Relaxed structures: R3m BaTiO3(11-20) on I4/mcm BaTe2(112)

3 cells of BaTiO3(11-20) on 1 of BaTe2(112), with [2-201] along [11-1]; the film is strained by +3.8% and −2.1% in the plane and −0.3% along its normal. The learned potential PET-MAD placed the film on the substrate, for up to three pairs of terminations. DFT then relaxed up to 6 Å on each side of the interface, with the rest of the substrate held and the rest of the film rigid, and the same atoms of each slab alone.

The interface (35 Ba, 63 O, 28 Te and 21 Ti atoms), relaxed in r2SCAN+rVV10:
147
Lattice="6.7786 0 0 0 10.1912 0 0 0 56" pbc="T T F"
Te 5.68 7.645 6.613
Te 4.517 1.152 7.536
Te 4.516 3.946 7.536
Ba 1.087 5.148 7.681
Ba 1.089 10.141 7.683
Te 3.592 7.648 8.438
Te 1.753 2.55 9.989
Ba 4.125 0.016 10.929
Ba 4.123 5.083 10.928
Te 0.747 6.253 10.953
Te 0.749 9.028 10.954
Te 6.461 2.548 11.861
Te 4.729 7.643 13.38
Ba 0.291 0 14.301
Te 3.68 1.152 14.301
Te 3.68 3.944 14.301
Ba 0.291 5.096 14.301
Te 2.631 7.643 15.222
Te 0.899 2.548 16.741
Ba 3.239 0 17.661
Ba 3.239 5.096 17.661
Te 6.628 6.247 17.661
Te 6.628 9.04 17.661
Te 5.579 2.548 18.582
Te 3.847 7.643 20.101
Ba 6.187 0 21.022
Te 2.798 1.152 21.022
Te 2.798 3.944 21.022
Ba 6.187 5.096 21.022
Te 1.748 7.643 21.942
Te 0.017 2.548 23.462
Ba 2.352 0.004 24.346
Te 5.78 6.2 24.336
Ba 2.375 5.075 24.435
Te 5.733 8.997 24.368
Te 4.694 2.45 25.311
Te 3.039 7.735 26.783
Te 2.036 1.2 27.65
Ba 5.358 5.102 27.693
Ba 5.375 0.006 27.775
Te 1.938 3.963 28.078
Te 0.967 7.523 28.594
O 5.78 1.028 29.996
O 5.471 5.782 30.073
O 3.491 9.309 30.113
Ba 3.239 1.697 31.015
Ba 0.997 5.177 31.323
Ba 5.65 8.59 31.281
Ti 2.37 8.704 31.302
O 5.526 3.363 31.399
O 3.264 6.721 31.424
O 1.151 10.096 31.4
Ti 6.463 1.771 31.46
Ti 4.483 5.334 31.492
O 1.115 2.556 32.559
O 3.262 4.168 32.626
O 0.988 7.546 32.721
O 5.533 0.836 32.753
O 5.546 5.948 32.824
O 3.364 9.283 32.813
Ba 1.043 0.076 34.115
O 3.315 1.619 34.123
Ti 2.171 3.536 34.056
O 1.067 5.001 34.107
Ti 6.72 6.993 34.141
O 5.614 8.453 34.149
Ti 4.371 0.14 34.185
Ba 5.548 3.463 34.173
Ba 3.293 6.878 34.17
O 5.537 0.815 35.54
O 1.01 2.486 35.517
O 3.289 4.2 35.475
O 1.057 7.62 35.544
O 5.553 5.904 35.581
O 3.3 9.326 35.562
Ba 3.297 1.774 36.949
Ti 6.692 1.86 36.947
Ba 1.038 5.171 36.949
Ti 4.432 5.257 36.947
Ba 5.557 8.568 36.949
Ti 2.173 8.654 36.947
O 5.593 3.331 36.951
O 3.333 6.728 36.951
O 1.074 10.125 36.951
O 5.54 0.813 38.369
O 1.019 2.515 38.356
O 3.28 4.21 38.369
O 5.538 5.912 38.356
O 1.021 7.607 38.369
O 3.279 9.309 38.356
Ba 1.038 0.075 39.768
Ti 4.432 0.161 39.766
O 3.333 1.632 39.77
Ba 5.557 3.472 39.768
Ti 2.173 3.558 39.766
O 1.074 5.029 39.77
Ba 3.297 6.869 39.768
Ti 6.692 6.955 39.766
O 5.593 8.426 39.77
O 5.538 0.816 41.175
O 1.021 2.511 41.189
O 3.279 4.213 41.175
O 5.54 5.908 41.189
O 1.019 7.61 41.175
O 3.28 9.306 41.189
Ba 3.297 1.774 42.588
Ti 6.692 1.86 42.586
O 5.593 3.331 42.59
Ba 1.038 5.171 42.588
Ti 4.432 5.257 42.586
O 3.333 6.728 42.59
Ba 5.557 8.568 42.588
Ti 2.173 8.654 42.586
O 1.074 10.125 42.59
O 5.54 0.813 44.008
O 1.019 2.515 43.995
O 3.28 4.21 44.008
O 5.538 5.912 43.995
O 1.021 7.607 44.008
O 3.279 9.309 43.995
Ba 1.02 0.073 45.374
Ti 4.438 0.177 45.429
O 3.327 1.632 45.429
Ba 5.539 3.47 45.374
Ti 2.178 3.575 45.429
O 1.067 5.029 45.429
Ba 3.279 6.867 45.374
Ti 6.697 6.972 45.429
O 5.586 8.426 45.429
O 0.996 2.499 46.709
O 5.515 5.896 46.709
O 3.256 9.293 46.709
O 5.463 0.722 46.907
O 3.204 4.119 46.907
O 0.944 7.516 46.907
Ti 0.015 1.922 48.117
Ti 4.534 5.319 48.117
Ti 2.274 8.716 48.117
O 5.479 3.274 48.196
O 3.219 6.671 48.196
O 0.96 10.068 48.196
Ba 3.284 1.69 48.361
Ba 1.025 5.087 48.361
Ba 5.544 8.485 48.361
O 1.06 2.499 49.387
O 5.58 5.896 49.387
O 3.32 9.293 49.387

The strained slab of R3m BaTiO3(11-20) alone (21 Ba, 63 O and 21 Ti atoms), relaxed in r2SCAN+rVV10:
105
Lattice="6.7786 0 0 0 10.1912 0 0 0 33.6" pbc="T T F"
O 1.089 2.511 7.196
O 5.608 5.908 7.196
O 3.348 9.305 7.196
Ba 3.299 1.677 8.211
Ba 1.039 5.074 8.211
Ba 5.558 8.471 8.211
O 5.505 3.278 8.385
O 3.245 6.675 8.385
O 0.985 10.072 8.385
Ti 0.038 1.916 8.452
Ti 4.557 5.313 8.452
Ti 2.297 8.71 8.452
O 5.478 0.717 9.649
O 3.219 4.114 9.649
O 0.959 7.511 9.649
O 1.007 2.492 9.868
O 5.526 5.889 9.868
O 3.266 9.287 9.868
Ti 4.462 0.177 11.136
O 3.34 1.626 11.13
Ti 2.202 3.574 11.136
O 1.081 5.023 11.13
Ti 6.721 6.971 11.136
O 5.6 8.42 11.13
Ba 1.044 0.066 11.189
Ba 5.563 3.463 11.189
Ba 3.303 6.861 11.189
O 5.573 0.829 12.524
O 3.314 4.226 12.524
O 1.054 7.623 12.524
O 1.053 2.511 12.602
O 5.572 5.908 12.602
O 3.312 9.306 12.602
Ba 3.322 1.784 13.978
Ti 6.717 1.87 13.976
O 5.618 3.341 13.98
Ba 1.063 5.181 13.978
Ti 4.457 5.267 13.976
O 3.358 6.738 13.98
Ba 5.582 8.578 13.978
Ti 2.198 8.664 13.976
O 1.099 10.135 13.98
O 5.565 0.823 15.398
O 1.044 2.525 15.385
O 3.305 4.22 15.398
O 5.563 5.922 15.385
O 1.046 7.617 15.398
O 3.304 9.319 15.385
Ba 1.063 0.086 16.797
Ti 4.457 0.172 16.795
O 3.358 1.643 16.799
Ba 5.582 3.483 16.797
Ti 2.198 3.568 16.795
O 1.099 5.04 16.799
Ba 3.322 6.88 16.797
Ti 6.717 6.966 16.795
O 5.618 8.437 16.799
O 5.563 0.827 18.204
O 1.046 2.522 18.217
O 3.304 4.224 18.204
O 5.565 5.919 18.217
O 1.044 7.621 18.204
O 3.305 9.316 18.217
Ba 3.322 1.784 19.617
Ti 6.717 1.87 19.615
O 5.618 3.341 19.619
Ba 1.063 5.181 19.617
Ti 4.457 5.267 19.615
O 3.358 6.738 19.619
Ba 5.582 8.578 19.617
Ti 2.198 8.664 19.615
O 1.099 10.135 19.619
O 5.565 0.823 21.037
O 1.044 2.525 21.024
O 3.305 4.22 21.037
O 5.563 5.922 21.024
O 1.046 7.617 21.037
O 3.304 9.319 21.024
Ba 1.045 0.084 22.403
Ba 5.564 3.481 22.403
Ba 3.304 6.878 22.403
Ti 4.463 0.188 22.458
O 3.352 1.642 22.458
Ti 2.203 3.585 22.458
O 1.092 5.039 22.458
Ti 6.722 6.982 22.458
O 5.611 8.436 22.458
O 1.021 2.509 23.738
O 5.54 5.906 23.738
O 3.281 9.303 23.738
O 5.489 0.732 23.935
O 3.229 4.13 23.935
O 0.97 7.527 23.935
Ti 0.04 1.932 25.146
Ti 4.559 5.329 25.146
Ti 2.299 8.726 25.146
O 5.504 3.284 25.224
O 3.244 6.681 25.224
O 0.985 10.079 25.224
Ba 3.31 1.701 25.39
Ba 1.05 5.098 25.39
Ba 5.569 8.495 25.39
O 1.086 2.51 26.416
O 5.605 5.907 26.416
O 3.345 9.304 26.416
